Relaxed structures from a DFT study of pyrrolidine adsorbed on bare Cu(111)

They can include metastable forms and reference structures, such as a clean host or a free molecule. Learned potentials proposed many of the starting structures, and made any amorphous part.

A slab (C4Cu64H9N), relaxed in r2SCAN+rVV10 with the first 32 atoms held:
78
Lattice="10.07 0 0 -5.035 8.7209 0 0 0 27" pbc="T T F"
Cu 0 1.454 5
Cu 2.518 1.454 5
Cu 5.035 1.454 5
Cu 7.553 1.454 5
Cu -1.259 3.634 5
Cu 1.259 3.634 5
Cu 3.776 3.634 5
Cu 6.294 3.634 5
Cu -2.518 5.814 5
Cu 0 5.814 5
Cu 2.518 5.814 5
Cu 5.035 5.814 5
Cu -3.776 7.994 5
Cu -1.259 7.994 5
Cu 1.259 7.994 5
Cu 3.776 7.994 5
Cu 1.259 0.727 7.056
Cu 3.776 0.727 7.056
Cu 6.294 0.727 7.056
Cu 8.811 0.727 7.056
Cu 0 2.907 7.056
Cu 2.518 2.907 7.056
Cu 5.035 2.907 7.056
Cu 7.553 2.907 7.056
Cu -1.259 5.087 7.056
Cu 1.259 5.087 7.056
Cu 3.776 5.087 7.056
Cu 6.294 5.087 7.056
Cu -2.518 7.267 7.056
Cu 0 7.267 7.056
Cu 2.518 7.267 7.056
Cu 5.035 7.267 7.056
Cu 2.498 0.01 9.129
Cu 4.979 0.012 9.128
Cu 7.517 0.023 9.089
Cu 10.033 0.024 9.088
Cu 1.218 2.2 9.086
Cu 3.739 2.202 9.089
Cu 6.261 2.201 9.089
Cu 8.774 2.2 9.093
Cu -0.038 4.381 9.09
Cu 2.48 4.38 9.097
Cu 4.998 4.381 9.099
Cu 7.517 4.38 9.091
Cu -1.297 6.585 9.134
Cu 1.223 6.561 9.091
Cu 3.74 6.563 9.095
Cu 6.257 6.561 9.093
Cu -0.047 1.48 11.126
Cu 2.461 1.507 11.1
Cu 4.997 1.505 11.099
Cu 7.508 1.48 11.128
Cu -1.304 3.653 11.122
Cu 1.211 3.658 11.131
Cu 3.729 3.663 11.136
Cu 6.247 3.659 11.134
Cu -2.578 5.82 11.107
Cu -0.032 5.821 11.108
Cu 2.477 5.837 11.127
Cu 4.983 5.838 11.13
Cu -3.849 8.017 11.104
Cu 1.238 8.018 11.103
Cu 3.73 8.021 11.131
Cu -1.305 8.016 11.318
N -1.319 8.248 13.421
H 3.68 0.542 13.484
H -2.381 5.566 13.567
H -0.077 5.652 13.552
H -3.382 7.743 13.577
H 0.776 7.894 13.576
C -2.46 7.649 14.158
C -0.137 7.731 14.156
C -2.019 6.205 14.384
C -0.474 6.258 14.377
H -2.592 8.172 15.113
H -0.044 8.258 15.113
H -2.429 5.805 15.312
H -0.028 5.881 15.297

A slab (C4Cu64H9N), relaxed in r2SCAN+rVV10 with the first 32 atoms held:
78
Lattice="10.07 0 0 -5.035 8.7209 0 0 0 27" pbc="T T F"
Cu 0 1.454 5
Cu 2.518 1.454 5
Cu 5.035 1.454 5
Cu 7.553 1.454 5
Cu -1.259 3.634 5
Cu 1.259 3.634 5
Cu 3.776 3.634 5
Cu 6.294 3.634 5
Cu -2.518 5.814 5
Cu 0 5.814 5
Cu 2.518 5.814 5
Cu 5.035 5.814 5
Cu -3.776 7.994 5
Cu -1.259 7.994 5
Cu 1.259 7.994 5
Cu 3.776 7.994 5
Cu 1.259 0.727 7.056
Cu 3.776 0.727 7.056
Cu 6.294 0.727 7.056
Cu 8.811 0.727 7.056
Cu 0 2.907 7.056
Cu 2.518 2.907 7.056
Cu 5.035 2.907 7.056
Cu 7.553 2.907 7.056
Cu -1.259 5.087 7.056
Cu 1.259 5.087 7.056
Cu 3.776 5.087 7.056
Cu 6.294 5.087 7.056
Cu -2.518 7.267 7.056
Cu 0 7.267 7.056
Cu 2.518 7.267 7.056
Cu 5.035 7.267 7.056
Cu 2.479 0.02 9.089
Cu 4.999 0.021 9.091
Cu 7.521 0.021 9.09
Cu 10.033 0.021 9.094
Cu 1.222 2.2 9.089
Cu 3.74 2.201 9.097
Cu 6.258 2.202 9.101
Cu 8.777 2.199 9.092
Cu -0.038 4.402 9.129
Cu 2.483 4.381 9.089
Cu 4.999 4.382 9.098
Cu 7.515 4.381 9.092
Cu -1.277 6.551 9.13
Cu 1.205 6.553 9.125
Cu 3.742 6.564 9.089
Cu 6.257 6.564 9.09
Cu -0.044 1.477 11.125
Cu 2.471 1.479 11.132
Cu 4.989 1.485 11.135
Cu 7.508 1.478 11.137
Cu -1.322 3.64 11.106
Cu 1.232 3.64 11.102
Cu 3.736 3.658 11.132
Cu 6.244 3.659 11.136
Cu -2.59 5.834 11.107
Cu 2.501 5.837 11.102
Cu 4.989 5.842 11.135
Cu -3.824 8.022 11.123
Cu -1.311 8.047 11.103
Cu 1.225 8.046 11.102
Cu 3.733 8.021 11.131
Cu -0.047 5.838 11.292
N 0.044 5.899 13.36
H 0.916 6.408 13.513
H -0.676 3.977 13.732
H 1.082 4.114 13.844
H -1.982 6.203 13.752
H -1.011 7.679 13.828
C 0.141 4.611 14.09
C -1.028 6.619 14.09
C -0.03 4.963 15.576
C -0.778 6.32 15.573
H -0.158 7.101 16.017
H -0.583 4.184 16.1
H 0.942 5.058 16.062
H -1.712 6.285 16.134

A slab (C4Cu64H9N), relaxed in r2SCAN+rVV10 with the first 32 atoms held:
78
Lattice="10.07 0 0 -5.035 8.7209 0 0 0 27" pbc="T T F"
Cu 0 1.454 5
Cu 2.518 1.454 5
Cu 5.035 1.454 5
Cu 7.553 1.454 5
Cu -1.259 3.634 5
Cu 1.259 3.634 5
Cu 3.776 3.634 5
Cu 6.294 3.634 5
Cu -2.518 5.814 5
Cu 0 5.814 5
Cu 2.518 5.814 5
Cu 5.035 5.814 5
Cu -3.776 7.994 5
Cu -1.259 7.994 5
Cu 1.259 7.994 5
Cu 3.776 7.994 5
Cu 1.259 0.727 7.056
Cu 3.776 0.727 7.056
Cu 6.294 0.727 7.056
Cu 8.811 0.727 7.056
Cu 0 2.907 7.056
Cu 2.518 2.907 7.056
Cu 5.035 2.907 7.056
Cu 7.553 2.907 7.056
Cu -1.259 5.087 7.056
Cu 1.259 5.087 7.056
Cu 3.776 5.087 7.056
Cu 6.294 5.087 7.056
Cu -2.518 7.267 7.056
Cu 0 7.267 7.056
Cu 2.518 7.267 7.056
Cu 5.035 7.267 7.056
Cu 2.481 0.024 9.089
Cu 5.017 0.011 9.13
Cu 7.498 0.012 9.129
Cu 10.035 0.023 9.089
Cu 1.222 2.203 9.094
Cu 3.738 2.201 9.089
Cu 6.258 2.202 9.091
Cu 8.778 2.202 9.091
Cu -0.034 4.378 9.09
Cu 2.48 4.379 9.089
Cu 4.998 4.381 9.098
Cu 7.516 4.381 9.101
Cu -1.295 6.561 9.091
Cu 1.222 6.582 9.126
Cu 3.741 6.56 9.09
Cu 6.258 6.562 9.098
Cu -0.042 1.481 11.125
Cu 2.47 1.482 11.122
Cu 4.982 1.508 11.106
Cu 7.516 1.507 11.105
Cu -1.302 3.66 11.137
Cu 1.214 3.659 11.131
Cu 3.729 3.66 11.134
Cu 6.248 3.666 11.136
Cu -2.567 5.839 11.135
Cu -0.061 5.819 11.103
Cu 2.489 5.818 11.104
Cu 4.994 5.837 11.132
Cu -3.821 8.022 11.132
Cu -1.33 8.013 11.103
Cu 3.758 8.015 11.102
Cu 1.217 8.024 11.293
N 1.211 7.935 13.363
H 1.176 6.928 13.527
H 4.971 0.838 13.674
H 7.575 0.776 13.761
H 3.283 7.891 13.824
H -0.846 7.988 13.871
C 2.392 8.463 14.091
C 0.066 8.551 14.081
C 2.002 8.393 15.568
C 0.468 8.598 15.568
H 5.219 0.832 16.011
H 2.257 7.41 15.972
H -0.033 7.813 16.137
H 7.564 0.418 16.163

A slab (C4Cu64H9N), relaxed in r2SCAN+rVV10 with the first 32 atoms held:
78
Lattice="10.07 0 0 -5.035 8.7209 0 0 0 27" pbc="T T F"
Cu 0 1.454 5
Cu 2.518 1.454 5
Cu 5.035 1.454 5
Cu 7.553 1.454 5
Cu -1.259 3.634 5
Cu 1.259 3.634 5
Cu 3.776 3.634 5
Cu 6.294 3.634 5
Cu -2.518 5.814 5
Cu 0 5.814 5
Cu 2.518 5.814 5
Cu 5.035 5.814 5
Cu -3.776 7.994 5
Cu -1.259 7.994 5
Cu 1.259 7.994 5
Cu 3.776 7.994 5
Cu 1.259 0.727 7.056
Cu 3.776 0.727 7.056
Cu 6.294 0.727 7.056
Cu 8.811 0.727 7.056
Cu 0 2.907 7.056
Cu 2.518 2.907 7.056
Cu 5.035 2.907 7.056
Cu 7.553 2.907 7.056
Cu -1.259 5.087 7.056
Cu 1.259 5.087 7.056
Cu 3.776 5.087 7.056
Cu 6.294 5.087 7.056
Cu -2.518 7.267 7.056
Cu 0 7.267 7.056
Cu 2.518 7.267 7.056
Cu 5.035 7.267 7.056
Cu 2.478 0.022 9.095
Cu 4.999 0.022 9.095
Cu 7.517 0.022 9.095
Cu 10.031 0.022 9.095
Cu 1.221 2.2 9.095
Cu 3.739 2.201 9.099
Cu 6.257 2.199 9.097
Cu 8.774 2.197 9.092
Cu -0.037 4.385 9.101
Cu 2.48 4.381 9.098
Cu 4.998 4.382 9.098
Cu 7.515 4.384 9.101
Cu -1.297 6.559 9.106
Cu 1.219 6.561 9.102
Cu 3.738 6.563 9.094
Cu 6.258 6.561 9.102
Cu -0.047 1.48 11.133
Cu 2.469 1.483 11.133
Cu 4.987 1.482 11.133
Cu 7.506 1.48 11.133
Cu -1.304 3.645 11.113
Cu 1.215 3.654 11.126
Cu 3.728 3.66 11.132
Cu 6.241 3.653 11.123
Cu -2.571 5.838 11.143
Cu -0.043 5.84 11.145
Cu 2.475 5.841 11.126
Cu 4.98 5.84 11.124
Cu -3.827 8.029 11.122
Cu -1.306 8.035 11.114
Cu 1.216 8.028 11.121
Cu 3.729 8.021 11.129
H -2.678 5.66 13.13
H -0.064 5.841 13.152
H -0.4 8.043 13.847
H -2.778 7.871 13.928
C -2.539 5.732 14.255
C -0.245 5.914 14.269
H -1.256 4.102 14.351
C -2.285 7.192 14.628
C -0.742 7.325 14.598
N -1.335 5.061 14.669
H 6.636 5.287 14.693
H 0.697 5.632 14.742
H -2.672 7.399 15.625
H -0.36 7.651 15.565

A slab (C4Cu64H9N), relaxed in rev-vdW-DF2 with the first 32 atoms held:
78
Lattice="10.204 0 0 -5.102 8.8369 0 0 0 27.3591" pbc="T T F"
Cu 0 1.473 5.066
Cu 2.551 1.473 5.066
Cu 5.102 1.473 5.066
Cu 7.653 1.473 5.066
Cu -1.276 3.682 5.066
Cu 1.276 3.682 5.066
Cu 3.826 3.682 5.066
Cu 6.378 3.682 5.066
Cu -2.551 5.891 5.066
Cu 0 5.891 5.066
Cu 2.551 5.891 5.066
Cu 5.102 5.891 5.066
Cu -3.826 8.1 5.066
Cu -1.276 8.1 5.066
Cu 1.276 8.1 5.066
Cu 3.826 8.1 5.066
Cu 1.276 0.737 7.15
Cu 3.826 0.737 7.15
Cu 6.378 0.737 7.15
Cu 8.928 0.737 7.15
Cu 0 2.946 7.15
Cu 2.551 2.946 7.15
Cu 5.102 2.946 7.15
Cu 7.653 2.946 7.15
Cu -1.276 5.155 7.15
Cu 1.276 5.155 7.15
Cu 3.826 5.155 7.15
Cu 6.378 5.155 7.15
Cu -2.551 7.364 7.15
Cu 0 7.364 7.15
Cu 2.552 7.364 7.15
Cu 5.102 7.364 7.15
Cu 2.537 0.008 9.249
Cu 5.048 0.009 9.248
Cu 7.621 0.021 9.206
Cu 10.17 0.022 9.206
Cu 1.239 2.228 9.205
Cu 3.793 2.229 9.207
Cu 6.348 2.228 9.207
Cu 8.895 2.228 9.213
Cu -0.035 4.436 9.208
Cu 2.517 4.436 9.215
Cu 5.069 4.437 9.217
Cu 7.622 4.435 9.208
Cu 1.243 6.646 9.208
Cu 3.794 6.648 9.214
Cu 6.344 6.646 9.21
Cu -1.31 6.672 9.253
Cu 2.501 1.522 11.246
Cu 5.071 1.521 11.245
Cu -3.893 8.12 11.248
Cu 1.262 8.121 11.246
Cu -0.041 1.496 11.275
Cu 7.615 1.496 11.277
Cu -1.315 3.699 11.272
Cu 1.234 3.703 11.28
Cu 3.785 3.708 11.285
Cu 6.338 3.704 11.282
Cu -2.605 5.894 11.251
Cu -0.025 5.895 11.251
Cu 2.516 5.911 11.276
Cu 5.057 5.912 11.279
Cu 3.787 8.124 11.28
Cu -1.314 8.115 11.478
N -1.322 8.365 13.607
H 3.75 0.554 13.65
H -2.403 5.679 13.794
H -0.088 5.753 13.776
H -3.398 7.87 13.764
H 0.781 7.998 13.759
C -0.138 7.85 14.348
C -2.471 7.781 14.352
C -2.035 6.334 14.604
C -0.485 6.379 14.596
H -2.606 8.325 15.306
H -0.035 8.397 15.304
H -2.448 5.951 15.547
H -0.038 6.014 15.53

A slab (C4Cu64H9N), relaxed in vdW-DF2 with the first 32 atoms held:
78
Lattice="10.6168 0 0 -5.3084 9.1944 0 0 0 28.4661" pbc="T T F"
Cu 0 1.533 5.271
Cu 2.655 1.533 5.271
Cu 5.308 1.533 5.271
Cu 7.963 1.533 5.271
Cu -1.327 3.831 5.271
Cu 1.327 3.831 5.271
Cu 3.981 3.831 5.271
Cu 6.636 3.831 5.271
Cu -2.655 6.13 5.271
Cu 0 6.13 5.271
Cu 2.655 6.13 5.271
Cu 5.308 6.13 5.271
Cu -3.981 8.428 5.271
Cu -1.327 8.428 5.271
Cu 1.327 8.428 5.271
Cu 3.981 8.428 5.271
Cu 1.327 0.766 7.439
Cu 3.981 0.766 7.439
Cu 6.636 0.766 7.439
Cu 9.289 0.766 7.439
Cu 0 3.065 7.439
Cu 2.655 3.065 7.439
Cu 5.308 3.065 7.439
Cu 7.963 3.065 7.439
Cu -1.327 5.363 7.439
Cu 1.327 5.363 7.439
Cu 3.981 5.363 7.439
Cu 6.636 5.363 7.439
Cu -2.655 7.662 7.439
Cu 0 7.662 7.439
Cu 2.655 7.662 7.439
Cu 5.308 7.662 7.439
Cu 2.652 0.002 9.627
Cu 5.259 0.002 9.63
Cu 7.939 0.016 9.575
Cu 10.591 0.018 9.574
Cu 1.298 2.312 9.574
Cu 3.958 2.312 9.577
Cu 6.616 2.311 9.575
Cu 9.265 2.312 9.585
Cu -0.026 4.609 9.575
Cu 2.629 4.61 9.586
Cu 5.283 4.611 9.588
Cu 7.941 4.608 9.577
Cu -1.353 6.941 9.634
Cu 1.303 6.909 9.576
Cu 3.957 6.91 9.585
Cu 6.612 6.909 9.578
Cu -0.027 1.547 11.739
Cu 7.94 1.546 11.742
Cu 2.616 1.579 11.704
Cu 5.295 1.576 11.706
Cu -1.351 3.838 11.737
Cu 1.299 3.844 11.746
Cu 3.955 3.849 11.748
Cu 6.612 3.844 11.744
Cu -2.696 6.119 11.709
Cu -0.008 6.119 11.709
Cu 2.634 6.14 11.742
Cu 5.276 6.14 11.743
Cu -4.04 8.437 11.703
Cu 1.333 8.438 11.705
Cu 3.956 8.443 11.745
Cu -1.355 8.428 11.982
N -1.368 8.7 14.236
H 3.945 0.525 14.263
H 0.719 8.236 14.401
H -3.461 8.257 14.39
H -2.55 6.035 14.547
H -0.224 6.024 14.544
C -2.558 8.169 14.995
C -0.189 8.156 15
C -2.165 6.709 15.317
C -0.599 6.7 15.317
H -2.696 8.749 15.916
H -0.051 8.732 15.924
H -2.584 6.393 16.273
H -0.184 6.374 16.271

The free adsorbate (C4H9N), relaxed in rev-vdW-DF2:
14
C4H9N
C -1.001 0.636 0.017
C -0.744 -0.864 0.326
C 0.75 -1.073 -0.026
N 1.393 0.248 0.038
C 0.366 1.156 -0.492
H -1.303 1.175 0.927
H -1.798 0.78 -0.726
H -0.922 -1.078 1.39
H -1.399 -1.53 -0.254
H 0.846 -1.444 -1.061
H 1.263 -1.786 0.633
H 1.567 0.483 1.021
H 0.579 2.194 -0.202
H 0.405 1.102 -1.593

The free adsorbate (C4H9N), relaxed in vdW-DF2:
14
C4H9N
C -1.013 0.639 0.011
C -0.752 -0.871 0.332
C 0.753 -1.09 -0.025
N 1.408 0.245 0.021
C 0.365 1.175 -0.492
H -1.327 1.175 0.909
H -1.795 0.771 -0.739
H -0.926 -1.075 1.39
H -1.404 -1.534 -0.241
H 0.846 -1.475 -1.045
H 1.261 -1.785 0.644
H 1.603 0.479 0.994
H 0.578 2.195 -0.172
H 0.402 1.151 -1.585
